Relaxed structures from a DFT study of an O vacancy near the interface of amorphous SiO2 on amorphous InGaZnO4

They can include metastable forms and reference structures, such as a clean host or a free molecule. Learned potentials proposed many of the starting structures, and made any amorphous part.

A periodic cell (Ga20In20O149Si35Zn20), relaxed in HSE06:
244
Lattice="11 0 0 0 11 0 0 0 26.3236" pbc="T T T"
O 4.76 10.319 0.025
Si 9.3 10.085 0.087
O 7.61 9.968 0.186
O 9.732 0.562 0.385
O 6.697 1.898 0.364
O 4.641 3.763 0.544
O 1.58 7.488 0.537
Zn 8.825 2.162 0.603
Zn 0.447 5.811 0.605
Ga 6.267 0.167 0.735
O 2.182 2.49 0.749
O 2.142 10.444 0.839
In 5.409 5.793 0.924
O 9.542 6.051 1.018
O 6.68 7.437 1.105
O 10.007 9.058 1.151
In 8.642 7.618 1.891
Ga 0.968 8.741 1.931
Zn 3.018 3.874 2.005
In 1.924 1.008 2.237
O 9.062 3.217 2.196
O 1.071 4.727 2.185
O 6.057 10.799 2.499
O 4.356 5.401 2.691
Zn 4.628 9.412 2.776
Ga 10.708 3.603 2.867
O 2.736 8.48 2.873
O 10.998 7.501 3.092
O 0.772 10.268 3.147
O 6.011 2.832 3.215
O 0.451 2.003 3.338
O 3.518 10.958 3.394
Zn 7.884 2.514 3.526
O 3.138 2.552 3.489
O 8.191 8.571 3.662
Ga 5.594 4.51 3.822
Zn 3.696 7 3.763
O 7.05 5.62 3.939
Zn 0.834 5.914 3.89
Zn 7.43 10.318 3.876
In 5.052 1.214 4.077
Ga 2.248 9.862 4.204
O 8.572 0.847 4.28
O 5.162 8.224 4.279
O 10.402 4.538 4.489
In 10.649 0.63 4.698
In 9.979 8.169 4.791
O 2.45 6.122 4.931
Zn 6.861 7.408 4.868
Ga 2.596 2.202 5.223
O 6.184 10.891 5.299
In 8.466 4.972 5.396
O 1.751 0.577 5.464
O 4.813 4.577 5.494
O 7.359 3.2 5.586
O 2.701 9.028 5.744
O 10.624 9.829 5.719
O 8.614 6.984 5.839
O 4.261 1.849 5.978
Zn 5.069 9.322 6.016
O 0.223 7.019 6.125
O 10.104 1.901 6.333
O 1.919 3.56 6.332
Zn 10.915 3.684 6.317
Ga 3.196 5.003 6.293
In 7.918 1.273 6.402
Ga 1.913 7.556 6.537
Ga 5.717 3.57 6.796
O 6.274 7.951 6.938
O 9.53 4.791 7.265
In 2.126 10.52 7.312
O 3.026 6.404 7.441
O 8.266 10.501 7.396
O 6.219 1.951 7.641
Ga 10.083 6.606 7.56
Zn 10.13 9.839 7.602
O 4.302 10.201 7.621
Ga 4.655 1.011 7.775
O 6.662 4.905 7.783
Ga 7.602 8.853 7.824
O 4.047 3.936 7.943
O 1.617 8.636 8.192
Zn 10.419 1.682 8.312
O 9.289 8.132 8.273
O 0.401 0.03 8.428
O 2.864 1.291 8.372
Ga 2.445 3.087 8.452
Zn 5.833 6.683 8.464
O 8.534 2.189 8.603
Ga 7.995 3.991 8.724
O 0.613 3.245 8.787
O 0.458 6.157 8.823
In 2.378 6.97 9.402
O 4.404 7.678 9.489
O 6.891 9.047 9.525
O 5.277 0.701 9.705
Ga 7.028 1.478 9.722
Ga 10.867 4.676 9.703
O 9.044 5.023 9.839
In 4.841 9.655 9.8
Zn 4.87 4.086 9.854
Zn 0.908 9.579 9.937
O 6.658 3.297 10.111
O 3.112 3.086 10.307
O 6.387 6.218 10.474
O 3.6 5.588 10.597
O 2.807 10.125 10.654
O 10.267 10.206 10.731
In 2.809 1.14 10.778
In 8.417 9.317 10.862
O 7.931 0.533 11.042
O 1.428 7.959 11.11
Ga 8 5.75 11.281
Ga 4.848 6.839 11.302
O 0.658 4.928 11.379
O 9.518 2.627 11.451
Ga 10.159 0.886 11.566
Zn 2.543 4.357 11.664
O 9.013 7.26 11.672
O 0.977 1.462 11.81
O 4.744 8.677 11.933
In 7.614 3.412 12.279
In 0.138 6.878 12.351
Zn 10.677 3.699 12.554
In 2.679 9.016 12.633
O 5.596 2.74 12.738
O 3.451 1.094 12.812
O 7.522 9.364 12.758
Zn 7.777 0.356 13.088
O 4.57 6.283 13.117
O 9.827 0.037 13.276
O 5.836 0.111 13.392
Si 4.909 1.422 13.483
O 2.055 7.088 13.544
Ga 5.741 9.182 13.469
O 2.893 4.432 13.581
O 10.261 5.414 13.61
Zn 8.475 7.896 13.6
O 10.377 8.381 13.65
O 1.268 10.211 13.753
In 1.579 1.361 13.873
Si 3.196 6.026 13.925
O 8.159 2.117 13.969
O 10.838 2.595 14.122
Si 10.689 9.897 14.06
In 4.911 3.943 14.501
O 6.573 7.802 14.489
O 4.041 9.278 14.452
Si 9.427 2.489 14.928
O 4.626 1.992 14.951
O 6.44 5.101 14.989
Si 9.736 5.392 15.132
O 8.574 6.546 15.274
Si 6.908 6.542 15.445
O 9.105 3.97 15.514
O 3.546 5.9 15.544
O 10.248 10.023 15.621
O 1.903 1.784 15.803
Si 4.084 9.667 16.04
O 10.946 5.717 16.134
O 9.645 1.511 16.186
O 5.385 10.589 16.25
O 2.772 10.429 16.57
O 7.85 10.736 16.613
Si 9.442 10.981 16.639
O 4.421 3.886 16.868
Si 3.522 5.25 17.044
O 6.553 6.904 16.981
O 4.334 8.381 16.97
Si 2.406 0.95 17.051
Si 6.454 0.235 17.247
O 6.25 1.851 17.309
O 2.025 4.938 17.534
Si 0.495 5.49 17.616
O 3.688 1.568 17.844
Si 4.9 2.606 17.806
Si 5.285 7.418 17.836
O 4.311 6.148 18.122
O 9.976 10.705 18.13
O 1.287 0.907 18.214
O 0.491 6.954 18.3
O 10.575 4.48 18.475
O 6.319 10.687 18.765
Si 10.933 0.659 19.018
O 5.854 8.126 19.18
O 10.077 2.011 19.265
O 5.237 3.207 19.268
O 2.521 8.04 19.602
Si 1.069 7.34 19.742
Si 10.338 3.514 19.752
Si 5.824 9.619 19.856
O 4.276 9.871 20.26
O 0.283 10.992 20.437
O 3.099 4.064 20.472
O 0.1 8.373 20.511
Si 4.684 3.868 20.62
O 1.236 5.992 20.598
O 0.654 3.464 20.678
O 9.111 4.046 20.681
Si 3.278 8.759 20.844
O 5.296 5.349 20.853
Si 1.725 4.558 21.126
O 6.651 9.762 21.225
Si 0.58 9.696 21.329
O 4.034 7.609 21.705
O 2.148 9.52 21.707
O 5.005 2.957 21.911
Si 5.004 6.372 22.069
Si 8.82 3.94 22.269
O 7.547 2.997 22.535
O 6.446 6.945 22.456
O 1.865 4.705 22.718
O 10.805 9.815 22.716
O 8.879 8.029 22.814
Si 6.725 10.345 22.754
O 6.05 0.81 22.864
O 8.525 5.401 22.946
Si 6.101 2.409 22.961
O 10.152 3.422 23.018
O 8.311 10.589 23.029
Si 7.851 6.859 23.204
O 4.334 5.514 23.292
Si 9.402 9.464 23.387
O 6.098 9.347 23.833
Si 2.891 5.047 23.904
O 5.74 2.892 24.47
Si 10.555 3.461 24.593
O 2.375 6.349 24.73
O 2.944 3.689 24.796
O 7.608 6.903 24.813
O 0.715 2.373 24.864
O 9.639 9.418 24.971
O 2.958 0.918 25.123
O 2.832 9.087 25.09
O 10.883 4.954 25.177
O 9.124 3.202 25.342
Si 2.23 2.364 25.454
In 6.207 8.447 25.632
In 8.7 5.281 25.676
Si 2.767 7.577 25.718
Si 3.157 10.48 25.902
Si 5.928 3.215 26.049
O 4.323 7.277 26.181
O 6.858 4.551 26.272

A periodic cell (Ga20In20O150Si35Zn20), relaxed in r2SCAN:
245
Lattice="11 0 0 0 11 0 0 0 26.3236" pbc="T T T"
O 4.766 10.287 0.047
Si 9.309 10.065 0.128
O 7.62 9.957 0.223
O 9.769 0.542 0.412
O 6.732 1.879 0.376
O 4.659 3.733 0.54
O 1.554 7.481 0.515
Zn 8.848 2.14 0.594
Zn 0.455 5.789 0.595
Ga 6.276 0.156 0.739
O 2.18 2.514 0.733
O 2.12 10.443 0.809
In 5.407 5.773 0.907
O 9.547 6.025 0.987
O 6.643 7.443 1.148
O 10.002 9.039 1.203
In 8.624 7.562 1.901
Ga 0.922 8.715 1.913
Zn 2.992 3.887 1.989
In 1.897 1.006 2.2
O 9.044 3.232 2.17
O 1.058 4.732 2.198
O 6.038 10.792 2.502
O 4.3 5.4 2.663
Zn 4.608 9.384 2.725
O 2.718 8.462 2.835
Ga 10.686 3.61 2.86
O 10.966 7.464 3.084
O 0.735 10.25 3.132
O 5.992 2.846 3.157
O 0.443 2.013 3.326
O 3.501 10.939 3.347
O 3.127 2.547 3.453
Zn 7.852 2.497 3.463
Zn 3.664 6.992 3.744
O 8.152 8.558 3.661
Ga 5.557 4.518 3.779
O 7.019 5.636 3.884
Zn 0.795 5.899 3.92
Zn 7.404 10.3 3.865
In 5.026 1.216 4.018
O 8.55 0.843 4.225
Ga 2.232 9.851 4.166
O 5.136 8.219 4.276
O 10.365 4.512 4.504
In 10.631 0.622 4.668
In 9.948 8.17 4.773
O 2.423 6.127 4.929
Zn 6.834 7.412 4.865
Ga 2.538 2.213 5.18
O 6.171 10.905 5.288
O 1.73 0.565 5.418
O 4.775 4.606 5.447
In 8.413 4.948 5.351
O 7.291 3.178 5.562
O 2.641 9.004 5.704
O 10.553 9.836 5.735
O 8.572 6.961 5.83
O 4.24 1.898 5.914
Zn 5.036 9.317 5.983
O 0.178 6.971 6.074
O 10.077 1.863 6.332
O 1.856 3.567 6.296
Ga 3.162 4.995 6.292
In 7.903 1.247 6.351
Zn 10.849 3.652 6.363
Ga 1.874 7.524 6.502
Ga 5.65 3.54 6.727
O 6.23 7.973 6.975
O 9.421 4.782 7.285
In 2.013 10.481 7.283
O 3.02 6.41 7.442
Ga 10.007 6.619 7.503
O 8.181 10.532 7.492
Ga 4.515 0.985 7.648
O 6.144 1.885 7.586
Zn 10.045 9.814 7.603
O 4.233 10.163 7.551
O 6.569 4.92 7.709
O 3.991 3.919 7.886
Ga 7.524 8.864 7.928
O 1.503 8.601 8.125
O 2.738 1.286 8.219
O 9.219 8.12 8.268
Zn 10.326 1.65 8.374
Ga 2.364 3.063 8.411
Zn 5.67 6.644 8.368
O 8.469 2.253 8.511
O 0.294 10.994 8.453
Ga 7.956 4.057 8.626
O 0.528 3.249 8.754
O 0.373 6.143 8.758
Ga 6.801 1.529 9.415
In 2.275 7.01 9.394
O 4.354 7.677 9.48
O 5.048 0.748 9.586
O 6.875 9.157 9.645
Ga 10.792 4.689 9.684
Zn 4.806 4.151 9.784
In 4.781 9.661 9.779
O 8.955 4.917 9.934
O 6.573 3.322 10.021
Zn 0.84 9.649 9.959
O 3.084 3.075 10.232
O 6.304 6.173 10.419
O 2.742 10.109 10.506
O 3.493 5.59 10.566
In 3.067 1.115 10.812
O 7.589 0.772 10.908
O 10.336 10.442 10.931
In 8.372 9.765 10.951
O 1.36 8.034 11.068
Ga 7.958 5.911 11.186
O 0.544 5.009 11.343
Ga 4.778 6.802 11.27
O 9.845 2.516 11.497
Zn 2.375 4.301 11.549
O 8.995 7.344 11.666
In 7.782 2.646 11.883
Ga 10.707 0.946 11.991
O 4.785 8.556 12.016
O 1.445 1.597 12.183
O 4.16 0.348 12.377
In 0.175 6.964 12.392
O 7.643 4.67 12.527
In 2.76 9.125 12.64
Zn 10.604 3.887 12.659
O 5.772 2.525 12.803
O 7.576 9.555 12.86
O 4.553 5.795 13.048
O 2.209 6.994 13.383
O 9.958 0.083 13.51
Si 4.961 1.222 13.475
O 2.421 4.293 13.487
Zn 8.506 7.939 13.524
Ga 5.767 9.24 13.555
In 5.963 4.362 13.741
O 10.23 5.545 13.668
O 10.388 8.412 13.754
O 1.386 10.149 13.789
Zn 7.966 0.231 13.896
Si 3.102 5.743 13.891
O 6.035 0.132 14.043
O 8.27 2.155 14.045
In 1.966 2.191 14.24
O 10.892 2.744 14.197
Si 10.864 9.891 14.214
O 6.637 7.692 14.308
O 3.98 1.891 14.538
O 4.09 9.234 14.522
Si 9.502 2.588 15.031
Si 9.764 5.494 15.216
O 8.627 6.653 15.445
O 6.355 5.241 15.474
O 3.446 5.729 15.476
O 9.12 4.064 15.597
Si 6.975 6.705 15.57
O 10.409 10.039 15.782
O 0.053 5.747 16.141
Si 4 9.639 16.106
O 1.704 1.97 16.241
O 9.698 1.564 16.261
O 5.375 10.389 16.478
O 2.728 10.53 16.515
O 7.904 10.759 16.48
Si 9.511 0.02 16.699
O 4.377 3.701 16.885
Si 3.603 5.112 16.971
O 6.552 7.398 16.957
O 4.045 8.325 17.048
Si 6.515 0.155 17.271
Si 2.372 0.951 17.254
O 6.233 1.756 17.26
O 2.11 4.935 17.594
Si 0.603 5.525 17.631
Si 5.185 7.486 17.83
Si 4.917 2.528 17.854
O 3.733 1.45 18.013
O 4.488 6.034 17.977
O 9.886 10.76 18.237
O 0.613 7.004 18.296
O 1.338 0.683 18.479
O 10.613 4.561 18.486
O 6.549 10.641 18.812
Si 10.889 0.651 19.155
O 5.709 8.142 19.229
O 10.119 2.072 19.275
O 5.354 3.164 19.29
O 2.638 8.139 19.606
Si 10.368 3.583 19.75
Si 1.208 7.386 19.732
Si 5.892 9.631 19.889
O 4.372 10.009 20.331
O 3.142 3.947 20.432
O 0.208 8.373 20.532
O 0.074 0.005 20.619
Si 4.735 3.854 20.603
O 1.435 6.024 20.56
O 0.675 3.522 20.682
O 9.141 4.115 20.694
O 5.235 5.385 20.824
Si 3.355 8.876 20.864
Si 1.814 4.558 21.088
O 6.743 9.698 21.255
Si 0.6 9.698 21.395
O 4.075 7.702 21.747
O 2.196 9.647 21.688
O 5.066 2.991 21.93
Si 5.011 6.415 22.052
Si 8.863 3.944 22.28
O 6.49 6.928 22.404
O 7.61 2.973 22.534
O 1.939 4.696 22.686
O 6.117 0.796 22.836
O 10.897 9.686 22.831
Si 6.795 10.325 22.766
O 8.909 7.988 22.853
Si 6.157 2.396 22.956
O 10.207 3.424 23.006
O 8.536 5.371 23.042
O 8.384 10.56 23.066
Si 7.847 6.847 23.23
O 4.377 5.562 23.307
Si 9.45 9.411 23.441
O 6.136 9.346 23.847
Si 2.933 5.059 23.89
O 5.787 2.861 24.472
Si 10.598 3.428 24.584
O 2.369 6.348 24.71
O 0.765 2.341 24.83
O 2.988 3.699 24.788
O 7.562 6.896 24.835
O 9.644 9.357 25.033
O 3.02 0.926 25.13
O 2.84 9.083 25.075
O 10.926 4.919 25.183
O 9.159 3.152 25.322
Si 2.274 2.371 25.438
In 8.718 5.249 25.626
Si 2.756 7.571 25.705
In 6.19 8.443 25.652
Si 3.166 10.473 25.895
Si 5.957 3.193 26.051
O 4.308 7.268 26.184
O 6.887 4.529 26.28

A periodic cell (Ga40In40O299Si70Zn40, charge +2), relaxed in HSE06:
489
Lattice="11 11 0 -11 11 0 0 0 26.3236" pbc="T T T"
O 4.771 10.319 0.007
Si -1.674 10.072 0.096
Si 9.296 10.076 0.111
O -3.364 9.959 0.195
O 7.609 9.964 0.226
O -1.229 11.54 0.426
O 9.755 11.548 0.394
O -4.28 12.892 0.352
O 6.723 12.905 0.419
O 1.566 7.495 0.523
Zn -2.141 13.146 0.523
O -6.337 14.753 0.531
O 1.561 18.505 0.525
Zn -2.151 2.154 0.572
Zn 0.434 5.816 0.605
O 4.653 14.755 0.552
Zn 0.439 16.818 0.572
O 2.185 2.511 0.734
Ga -4.715 11.159 0.711
Ga 6.268 11.17 0.729
O 2.175 13.511 0.721
O -8.818 10.459 0.824
O 2.156 10.462 0.819
In -5.611 5.797 0.9
In 5.396 5.787 0.886
O -1.478 6.045 1.004
O -1.468 17.058 0.985
O -4.357 7.453 1.118
O 6.636 7.45 1.107
O -0.991 9.032 1.168
O -1.006 20.055 1.191
In -2.392 7.604 1.873
Ga 0.933 8.717 1.921
In -2.403 18.607 1.85
Ga 0.936 19.725 1.923
Zn 3.008 3.878 1.983
Zn 3.017 14.873 1.971
O -1.922 14.22 2.126
O -1.927 3.197 2.181
O 1.062 4.741 2.21
In -9.059 12.008 2.202
In 1.901 12.014 2.195
O 1.052 15.729 2.176
O -4.956 10.799 2.482
O 6.028 10.805 2.494
O 4.335 5.402 2.671
Zn 4.592 9.408 2.717
O 4.322 16.423 2.677
Zn -6.391 9.395 2.751
Ga -0.301 14.598 2.847
Ga -0.301 3.612 2.863
O -8.277 8.471 2.862
O 2.717 8.474 2.852
O -0.002 7.475 3.101
O -10.233 10.28 3.105
O 0.748 10.26 3.127
O -0.01 18.488 3.105
O -4.978 13.841 3.212
O 5.996 13.858 3.204
O 0.493 2.031 3.338
O 0.45 13.007 3.335
O -7.484 10.936 3.404
O 3.499 10.96 3.368
Zn -3.124 13.453 3.367
O -7.834 13.534 3.455
Zn 7.856 13.495 3.461
O 3.123 13.554 3.462
Zn 3.677 6.999 3.741
O 8.149 8.536 3.652
O -2.824 8.554 3.662
Zn -3.575 10.308 3.836
Zn 7.402 10.299 3.841
Ga -5.436 15.513 3.802
Ga 5.549 15.53 3.804
Zn 0.824 16.889 3.847
Zn 3.659 18.003 3.782
Zn 0.817 5.895 3.926
O -3.975 16.622 3.924
O -3.981 5.618 3.953
In -5.96 12.215 4.032
In 5.026 12.23 4.02
Ga -8.777 9.847 4.186
Ga 2.234 9.862 4.17
O 8.549 11.836 4.233
O -2.438 11.857 4.223
O -5.852 8.228 4.301
O 5.137 8.246 4.254
O -0.653 4.51 4.505
O -0.636 15.508 4.495
In -0.368 0.623 4.598
In -0.365 11.615 4.665
Zn 6.818 7.413 4.842
In -1.025 8.143 4.778
In -1.081 19.12 4.769
Zn -4.135 7.406 4.866
O 2.444 6.148 4.968
O 2.384 17.139 4.954
Ga -8.454 13.193 5.172
Ga 2.548 13.202 5.186
O -4.79 10.928 5.286
O 6.185 10.935 5.284
In -2.574 15.93 5.334
In -2.597 4.94 5.406
O -9.272 11.557 5.434
O 1.723 11.566 5.434
O -6.207 15.607 5.479
O 4.76 15.598 5.47
O 7.295 14.157 5.615
O -0.439 20.821 5.628
O -8.43 8.986 5.731
O 2.685 9.039 5.716
O -0.444 9.828 5.708
O -3.722 14.198 5.661
O -2.371 6.947 5.838
O -6.752 12.89 5.933
O 4.244 12.886 5.924
O -2.448 17.954 5.88
Zn -5.889 9.325 5.988
Zn 5.03 9.382 5.964
O 0.249 7.003 6.12
O 1.837 3.562 6.23
O 0.094 18.026 6.177
O -0.928 1.79 6.329
Zn -0.156 3.603 6.288
Ga 3.149 4.95 6.287
In -3.111 12.243 6.343
O -0.939 12.836 6.344
Zn -0.157 14.624 6.345
O 1.86 14.552 6.307
Ga 3.145 15.99 6.293
In 7.87 12.21 6.357
Ga 1.961 7.537 6.513
Ga 1.812 18.514 6.54
Ga -5.342 14.524 6.754
Ga 5.665 14.547 6.753
O 6.147 7.979 6.922
O -4.716 7.976 6.986
O -1.515 4.769 7.3
In -8.95 10.473 7.282
In 2.031 10.488 7.288
O -1.627 15.715 7.28
O 3.204 6.434 7.431
Zn 10.04 10.146 7.41
O 8.179 10.307 7.356
Ga -0.922 6.604 7.52
O -6.752 10.168 7.527
O -2.794 10.536 7.486
O 2.907 17.361 7.471
Ga -1.093 17.532 7.526
Zn -0.932 9.813 7.579
O 4.257 10.196 7.606
O 6.135 12.842 7.632
O -4.36 4.928 7.674
Ga -6.476 11.987 7.661
Ga 4.487 12.017 7.679
O -4.86 12.88 7.652
Ga -3.413 8.857 7.925
O -7.075 14.909 7.88
O 4.016 14.904 7.899
O -4.588 15.844 7.935
Zn 5.221 6.669 8.042
Ga 7.43 8.748 7.985
O 1.616 8.592 8.149
O 2.722 12.292 8.222
O 1.516 19.622 8.184
O -1.726 8.108 8.263
O -8.236 12.269 8.277
Zn -0.638 1.725 8.393
Zn -5.23 6.639 8.411
O -10.674 11.03 8.424
Zn -0.67 12.634 8.358
Ga 2.365 14.067 8.413
Ga 2.4 3.047 8.517
O 0.32 10.964 8.468
O 8.476 13.215 8.466
Ga -2.988 4.044 8.615
O -2.54 13.231 8.585
O -2.29 18.51 8.622
Ga -3.076 15.021 8.727
O 0.582 3.243 8.825
O 0.456 6.12 8.792
O 0.522 14.259 8.751
O 0.307 17.201 8.809
In 2.318 7.021 9.437
In 2.29 18.008 9.412
O -6.624 7.639 9.469
O 4.367 7.741 9.512
Ga -4.178 12.487 9.462
Ga 6.765 12.567 9.464
O -4.114 9.128 9.623
O -5.936 11.688 9.62
Ga -0.143 4.686 9.75
O 6.877 9.249 9.681
In -6.218 9.609 9.699
O 4.995 11.804 9.72
Zn -6.075 15.236 9.743
Ga -0.212 15.695 9.674
In 4.767 9.72 9.828
Zn 4.817 15.115 9.817
O 6.639 14.382 9.944
Zn 0.859 20.626 9.941
O -1.988 4.899 9.959
Zn 0.855 9.705 10.021
O -2.045 15.96 9.959
O 3.073 14.098 10.225
O -4.395 14.264 10.188
O -7.839 14.056 10.298
Ga -2.813 17.659 10.291
O -4.669 6.18 10.44
O 3.64 5.617 10.531
O -8.226 10.072 10.498
O 3.499 16.602 10.575
O -4.541 17.241 10.586
O 2.749 10.205 10.721
O 10.332 10.454 10.838
In -7.908 12.075 10.759
O -0.764 10.438 10.883
O 7.67 11.822 10.877
In 3.035 12.2 10.934
In -2.688 9.695 10.994
In 8.369 9.835 11.027
O -3.482 11.696 10.988
O 1.37 8.041 11.086
O 1.395 19.028 11.126
Ga -3.04 5.85 11.228
Ga -6.201 6.753 11.315
Ga 4.908 6.912 11.279
O 0.539 15.993 11.338
O 0.69 4.99 11.39
O -1.122 2.554 11.482
Zn 2.385 15.338 11.545
Zn 2.574 4.37 11.597
O -1.41 13.562 11.565
O -1.905 18.585 11.568
O -2.009 7.299 11.697
Ga -0.353 0.933 11.899
O 4.777 8.793 11.936
Ga -0.498 11.963 11.913
In 7.824 13.701 11.874
O 1.192 12.693 11.986
In -3.422 13.534 12.018
O 1.417 1.473 12.125
O -6.234 8.505 12.052
In 0.125 6.965 12.367
O 5.773 13.543 12.363
In 0.195 17.923 12.402
O -7.029 11.334 12.478
O -3.383 4.669 12.597
In -8.249 9.06 12.634
Zn -0.393 14.837 12.614
Zn -0.244 3.83 12.684
In 2.687 9.072 12.694
O -3.443 9.482 12.903
O 7.604 9.566 12.94
O -5.333 13.527 12.917
O 3.586 12.179 12.976
O 4.545 6.36 13.051
O 4.568 16.74 13.068
O 9.964 11.044 13.442
O 2.211 17.925 13.406
O 2.94 4.442 13.518
O 2.05 7.095 13.515
Ga 5.74 9.256 13.507
O -1.105 11.079 13.48
Si -6.076 12.145 13.468
Si 5.087 12.582 13.502
O 2.44 15.228 13.476
Zn -2.506 18.9 13.505
O -0.709 5.5 13.645
Zn -2.497 7.884 13.574
Ga -5.253 9.151 13.577
O -0.859 16.501 13.597
O -0.611 8.436 13.71
O 5.893 11.188 13.703
O 1.343 10.231 13.767
O -0.566 19.379 13.758
Si 3.211 6.05 13.881
O -9.61 10.205 13.868
In 5.931 15.244 13.87
Si 3.127 16.676 13.908
O -4.999 11.074 13.987
Zn -3.055 11.153 13.974
Zn 7.867 11.233 13.957
In 1.93 13.088 14.003
O 8.287 13.107 14.021
O -2.771 13.112 14.077
O -0.057 2.631 14.178
Si -0.171 9.913 14.184
In -9.203 12.431 14.195
O -0.123 13.714 14.175
Si -0.178 20.872 14.203
O 6.582 7.738 14.307
O -4.392 7.695 14.403
O -6.944 9.242 14.534
O 4.064 9.232 14.492
In -6.163 14.823 14.463
O -7.061 12.876 14.556
O 4.999 13.589 14.733
O -4.636 16.047 14.879
Si -1.468 2.548 14.991
Si -1.503 13.561 15.013
Si -1.229 5.465 15.172
Si -1.285 16.459 15.165
Si -4.155 17.502 15.327
O -2.49 17.553 15.271
O -2.355 6.638 15.368
O -1.847 4.027 15.528
O -4.604 5.235 15.539
O 3.542 5.869 15.503
O 3.468 16.676 15.487
Si -4.006 6.681 15.621
O -1.875 15.025 15.589
O -0.654 10.027 15.747
O -0.631 21.037 15.758
O 2.09 12.923 15.967
O 0.015 5.741 16.141
Si -6.973 9.615 16.124
Si 4.057 9.641 16.076
O -0.04 16.805 16.115
O -1.283 1.558 16.247
O 1.666 1.784 16.157
O -1.258 12.551 16.243
O 5.389 10.525 16.302
O -5.642 10.464 16.435
O 7.886 10.806 16.405
O -3.118 10.826 16.474
O 2.757 10.446 16.556
O -8.257 10.459 16.594
Si -1.497 11.022 16.695
Si 9.491 11.027 16.684
O 6.462 6.916 16.839
O -6.615 14.781 16.762
Si 3.526 5.198 16.99
O -4.352 7.359 17.038
O -6.84 8.317 17.046
O 4.246 8.354 17.023
Si 3.581 16.128 17.014
O 4.321 14.717 17.068
Si 6.503 11.19 17.231
Si 2.465 11.942 17.154
O -4.827 12.805 17.232
Si -4.512 11.198 17.267
Si -8.668 11.884 17.279
O 6.268 12.78 17.358
O 2.048 4.889 17.523
Si 0.537 5.497 17.628
O 2.054 16.011 17.562
Si 0.542 16.577 17.602
Si 5.257 7.377 17.804
Si -6.133 13.577 17.824
Si -5.743 7.464 17.867
Si 4.926 13.519 17.934
O 3.774 12.388 18.016
O -7.342 12.546 17.961
O 4.477 17.062 18.004
O 4.346 6.053 18.073
O -1.113 10.772 18.226
O 9.86 10.752 18.217
O 1.26 11.865 18.228
O 0.576 6.964 18.297
O 0.55 18.044 18.287
O -0.417 4.515 18.48
O -9.691 11.668 18.503
O -0.422 15.587 18.453
O 6.543 10.543 18.709
O -4.497 10.681 18.796
O 5.883 8.045 19.145
Si -0.087 11.716 19.07
Si -0.151 0.625 19.168
O -5.74 14.258 19.224
O -0.905 2.046 19.287
O -5.25 8.159 19.252
O -0.9 13.1 19.253
O 5.353 14.092 19.393
O 2.603 8.062 19.585
O 2.602 19.162 19.578
Si 1.15 7.369 19.735
Si -0.651 14.614 19.724
Si 1.181 18.397 19.716
Si -0.657 3.555 19.762
Si 5.932 9.546 19.819
Si -5.119 9.656 19.889
O 4.39 9.876 20.198
O -6.648 10.009 20.301
O 3.113 4.024 20.468
O 0.183 8.418 20.484
O 0.242 11.056 20.496
O 3.133 14.952 20.46
O 1.437 17.032 20.52
O 0.19 19.36 20.549
O 1.317 6.022 20.596
O -10.962 10.974 20.62
Si -6.297 14.884 20.605
O 0.662 3.503 20.677
O -1.88 4.093 20.692
O 0.656 14.556 20.652
Si 4.72 14.841 20.661
O -1.88 15.13 20.667
O 5.27 5.381 20.831
Si 3.349 8.815 20.811
Si -7.663 8.875 20.837
O 5.241 16.369 20.85
Si 1.756 4.571 21.12
Si 1.798 15.577 21.081
O 6.734 9.702 21.204
O -4.268 9.762 21.244
Si 0.63 9.738 21.326
Si 0.591 20.682 21.404
O 2.22 9.621 21.637
O -6.931 7.702 21.704
O 4.067 7.667 21.714
O -8.811 9.648 21.672
O -5.936 13.964 21.876
Si -5.995 6.426 22.049
O 5.02 14.005 22.007
Si 5.007 6.401 22.056
Si -2.16 3.963 22.281
Si -2.152 14.96 22.253
O 6.465 6.936 22.433
O -4.524 6.953 22.413
O -3.404 13.989 22.505
O 7.581 14.01 22.555
O 1.883 4.707 22.713
O -0.122 9.773 22.735
Si 6.805 10.331 22.718
O 1.911 15.739 22.679
O -2.091 8.03 22.833
Si -4.207 10.356 22.766
O 6.132 11.801 22.804
O -2.099 18.993 22.833
O -0.095 20.674 22.845
O -4.896 11.817 22.863
Si -4.85 13.415 22.94
O -0.817 3.447 23.011
O -2.461 5.41 22.994
O 8.396 10.56 23
Si 6.147 13.396 22.98
O -0.806 14.445 22.977
O -2.478 16.383 23.006
O -2.622 10.597 23.051
Si -3.145 6.878 23.204
Si -3.154 17.852 23.217
O 4.341 5.543 23.283
O 4.349 16.598 23.306
Si -1.539 9.458 23.397
Si -1.558 20.413 23.421
O -4.851 9.36 23.834
O 6.164 9.36 23.816
Si 2.903 5.066 23.895
Si 2.91 16.083 23.884
O -5.218 13.908 24.448
O 5.788 13.824 24.508
Si -0.422 3.468 24.584
Si -0.418 14.465 24.551
O 2.369 6.365 24.714
O 2.356 17.361 24.729
O 0.738 2.379 24.849
O 2.966 3.712 24.794
O -3.413 6.917 24.814
O 0.743 13.38 24.825
O 2.968 14.72 24.778
O -3.424 17.902 24.822
O -1.31 9.415 24.986
O -1.396 20.369 25.015
O -8.165 9.1 25.073
O 2.832 9.101 25.075
O -8.008 11.94 25.113
O 2.987 11.94 25.108
O -0.103 4.955 25.187
O -0.108 15.952 25.163
O -1.859 3.2 25.325
O -1.857 14.189 25.283
Si 2.252 2.381 25.437
Si 2.254 13.387 25.423
In -2.299 5.282 25.637
In -4.803 8.449 25.623
In 6.196 8.459 25.614
In -2.291 16.27 25.631
Si 2.756 7.59 25.703
Si 2.754 18.592 25.705
Si -7.82 10.493 25.876
Si 3.166 10.496 25.879
Si -5.046 14.213 26.031
Si 5.952 14.207 26.07
O -6.694 7.287 26.177
O 4.31 7.286 26.171
O -4.136 4.557 26.276
O -6.214 10.315 26.319
O -4.119 15.546 26.279
